Relaxed surfaces of N3Mo6Os7Ir2 (Cm)

Miller indices refer to the conventional cell with roughly a = 4.9 Å, b = 8.4 Å, c = 11.4 Å, beta = 90.0°. A slab's termination, or an adsorbate's site, needn't be the most stable one. Unless it was free, the lattice is the bulk crystal's, which may come from another functional.

A (001) slab (2 Ir, 6 Mo, 3 N and 7 Os atoms), relaxed in RPBE with the first 9 atoms held:
18
Lattice="4.8906 0 0 2.4466 4.2346 0 0 0 23.9277" pbc="T T F"
Os 0.817 1.409 6.136
Ir 3.263 2.82 6.099
Os 5.709 4.232 6.136
Mo 4.889 0.003 8.181
Mo 2.444 1.405 8.188
Mo 4.898 2.821 8.188
N 0.817 1.411 9.607
N 3.264 2.819 9.629
N 5.707 4.233 9.607
Mo 2.447 1.411 11.044
Mo 4.892 2.822 11.044
Mo 2.448 4.233 11.035
Os 0.825 1.422 13.216
Os 3.27 2.807 13.221
Os 5.693 4.232 13.216
Os 2.446 1.411 15.31
Os 4.892 2.823 15.31
Ir 2.448 4.232 15.357

A (001) slab with N added as an adsorbate (6 Ir, 18 Mo, 10 N and 21 Os atoms), relaxed in RPBE with the first 27 atoms held:
55
Lattice="0.0026 8.4692 0 -7.3346 4.2346 0 0 0 23.9277" pbc="T T F"
Ir -1.628 2.82 6.099
Os -4.073 4.232 6.136
Os -6.518 5.643 6.136
Os -1.627 5.643 6.136
Ir -4.072 7.055 6.099
Os -6.517 8.467 6.136
Os -1.626 8.467 6.136
Os -4.071 9.878 6.136
Ir -6.516 11.289 6.099
Mo -0.002 0.003 8.181
Mo -4.883 2.821 8.188
Mo -2.446 4.238 8.181
Mo -4.891 5.64 8.188
Mo 0 5.64 8.188
Mo -7.327 7.056 8.188
Mo -2.437 7.056 8.188
Mo -4.89 8.472 8.181
Mo -2.444 9.874 8.188
N -1.627 2.819 9.629
N -4.075 4.233 9.607
N -6.517 5.646 9.607
N -1.627 5.646 9.607
N -4.071 7.054 9.629
N -6.519 8.467 9.607
N -1.628 8.467 9.607
N -4.071 9.88 9.607
N -6.515 11.288 9.629
Mo -2.445 1.413 11.038
Mo -4.885 2.823 11.037
Mo -7.327 4.233 11.026
Mo -2.449 4.233 11.029
Mo -4.884 5.644 11.037
Mo -2.444 7.053 11.038
Mo -4.885 8.467 11.045
Mo 0 2.821 11.053
Mo 0.002 5.646 11.053
Os -4.086 4.232 13.136
Os -1.627 2.819 13.242
Os -1.624 5.646 13.237
Os -6.497 5.652 13.228
Os -4.061 7.029 13.234
Os -6.529 8.467 13.213
Os -1.628 8.466 13.201
Os -4.061 9.903 13.229
Os -6.494 11.284 13.233
Os -0.008 2.791 15.321
Os -0.007 5.676 15.321
Os -2.401 7.131 15.3
Ir -0.057 8.468 15.341
Os -2.402 9.804 15.3
Ir -2.353 4.232 15.43
Os -4.941 5.734 15.378
Ir -4.85 8.467 15.364
Os -4.938 11.202 15.378
N -4.144 4.234 16.33

A (001) slab with N added as an adsorbate (6 Ir, 18 Mo, 10 N and 21 Os atoms), relaxed in RPBE with the first 27 atoms held:
55
Lattice="0.0026 8.4692 0 -7.3346 4.2346 0 0 0 23.9277" pbc="T T F"
Os -2.445 1.411 6.116
Os -4.889 2.823 6.116
Os 0.001 2.823 6.116
Ir -2.443 4.232 6.07
Os -4.889 5.646 6.116
Os 0.002 5.646 6.116
Os -2.443 7.057 6.116
Ir -4.887 8.467 6.07
Ir -7.331 12.701 6.07
Os -1.62 2.806 8.205
Os -4.089 4.232 8.21
Os -6.509 5.658 8.21
Os -1.618 5.658 8.21
Os -4.064 7.041 8.205
Os -6.533 8.466 8.21
Os -1.643 8.466 8.21
Os -4.062 9.892 8.21
Os -6.508 11.276 8.205
Mo 0.001 -0.001 10.389
Mo -4.888 2.822 10.382
Mo -2.443 4.233 10.389
Mo -4.889 5.644 10.382
Mo 0.002 5.644 10.382
Mo -7.332 7.056 10.382
Mo -2.441 7.056 10.382
Mo -4.887 8.468 10.389
Mo -2.442 9.878 10.382
N -1.627 2.818 11.802
N -4.075 4.235 11.807
N -6.514 5.645 11.825
N -1.63 5.65 11.832
N -4.06 7.053 11.811
N -6.515 8.467 11.825
N -1.631 8.463 11.832
N -4.071 9.877 11.807
N -6.514 11.287 11.778
Mo -4.884 2.822 13.222
Mo -2.45 4.237 13.249
Mo -4.888 5.641 13.249
Mo -7.331 7.056 13.221
Mo -2.438 7.056 13.244
Mo -7.332 9.88 13.246
Mo -2.449 9.876 13.242
Mo -4.886 8.471 13.256
Mo 0.003 8.465 13.253
Ir -1.638 2.819 15.334
Os -4.104 4.156 15.298
Os -6.514 5.629 15.293
Os -6.515 8.483 15.293
Os -4.101 9.956 15.298
Ir -6.437 11.288 15.331
Os -1.584 5.565 15.366
Ir -4.133 7.055 15.403
Os -1.585 8.544 15.366
N -2.366 7.055 16.337

A (001) slab with O added as an adsorbate (6 Ir, 18 Mo, 9 N, 1 O and 21 Os atoms), relaxed in RPBE with the first 27 atoms held:
55
Lattice="0.0026 8.4692 0 -7.3346 4.2346 0 0 0 23.9277" pbc="T T F"
Os -2.445 1.411 6.116
Os -4.889 2.823 6.116
Os 0.001 2.823 6.116
Ir -2.443 4.232 6.07
Os -4.889 5.646 6.116
Os 0.002 5.646 6.116
Os -2.443 7.057 6.116
Ir -4.887 8.467 6.07
Ir -7.331 12.701 6.07
Os -1.62 2.806 8.205
Os -4.089 4.232 8.21
Os -6.509 5.658 8.21
Os -1.618 5.658 8.21
Os -4.064 7.041 8.205
Os -6.533 8.466 8.21
Os -1.643 8.466 8.21
Os -4.062 9.892 8.21
Os -6.508 11.276 8.205
Mo 0.001 -0.001 10.389
Mo -4.888 2.822 10.382
Mo -2.443 4.233 10.389
Mo -4.889 5.644 10.382
Mo 0.002 5.644 10.382
Mo -7.332 7.056 10.382
Mo -2.441 7.056 10.382
Mo -4.887 8.468 10.389
Mo -2.442 9.878 10.382
N -1.631 2.819 11.798
N -4.075 4.236 11.805
N -6.515 5.643 11.821
N -1.63 5.65 11.835
N -4.062 7.053 11.813
N -6.515 8.469 11.82
N -1.631 8.463 11.835
N -4.07 9.877 11.805
N -6.518 11.287 11.778
Mo -4.884 2.822 13.227
Mo -4.891 5.643 13.247
Mo 0.002 5.64 13.246
Mo -7.332 7.056 13.213
Mo -2.435 7.056 13.24
Mo -2.441 9.877 13.244
Mo 0 0.002 13.253
Mo -2.443 4.236 13.252
Mo -4.889 8.469 13.254
Ir -1.632 2.819 15.325
Os -4.1 4.17 15.298
Os -6.516 5.637 15.286
Os -6.517 8.474 15.287
Os -4.097 9.942 15.298
Ir -6.449 11.288 15.329
Os -1.575 5.568 15.356
Ir -4.137 7.055 15.382
Os -1.575 8.542 15.356
O -2.349 7.055 16.5

A (001) slab with O added as an adsorbate (6 Ir, 18 Mo, 9 N, 1 O and 21 Os atoms), relaxed in RPBE with the first 27 atoms held:
55
Lattice="0.0026 8.4692 0 -7.3346 4.2346 0 0 0 23.9277" pbc="T T F"
Ir -1.628 2.82 6.099
Os -4.073 4.232 6.136
Os -6.518 5.643 6.136
Os -1.627 5.643 6.136
Ir -4.072 7.055 6.099
Os -6.517 8.467 6.136
Os -1.626 8.467 6.136
Os -4.071 9.878 6.136
Ir -6.516 11.289 6.099
Mo -0.002 0.003 8.181
Mo -4.883 2.821 8.188
Mo -2.446 4.238 8.181
Mo -4.891 5.64 8.188
Mo 0 5.64 8.188
Mo -7.327 7.056 8.188
Mo -2.437 7.056 8.188
Mo -4.89 8.472 8.181
Mo -2.444 9.874 8.188
N -1.627 2.819 9.629
N -4.075 4.233 9.607
N -6.517 5.646 9.607
N -1.627 5.646 9.607
N -4.071 7.054 9.629
N -6.519 8.467 9.607
N -1.628 8.467 9.607
N -4.071 9.88 9.607
N -6.515 11.288 9.629
Mo -2.44 1.409 11.04
Mo -0.001 2.819 11.037
Mo -2.438 4.233 11.042
Mo 0 5.648 11.037
Mo -2.438 7.057 11.04
Mo -4.879 8.468 11.026
Mo -0.002 8.468 11.031
Mo -4.887 5.646 11.051
Mo -4.886 11.291 11.051
Os -1.619 2.788 13.242
Os -4.076 4.232 13.206
Os -6.508 5.641 13.238
Os -1.619 5.675 13.237
Os -4.043 7.046 13.232
Os -6.522 8.466 13.193
Os -1.639 8.466 13.152
Os -4.043 9.89 13.227
Os -6.508 11.294 13.242
Os -4.871 2.819 15.32
Os -4.87 5.651 15.321
Os -7.29 7.119 15.298
Ir -4.944 8.467 15.338
Os -7.291 9.818 15.297
Os -2.512 1.501 15.378
Ir -7.246 4.232 15.405
Ir -2.428 4.232 15.36
Os -2.508 6.966 15.379
O -1.739 8.469 16.504
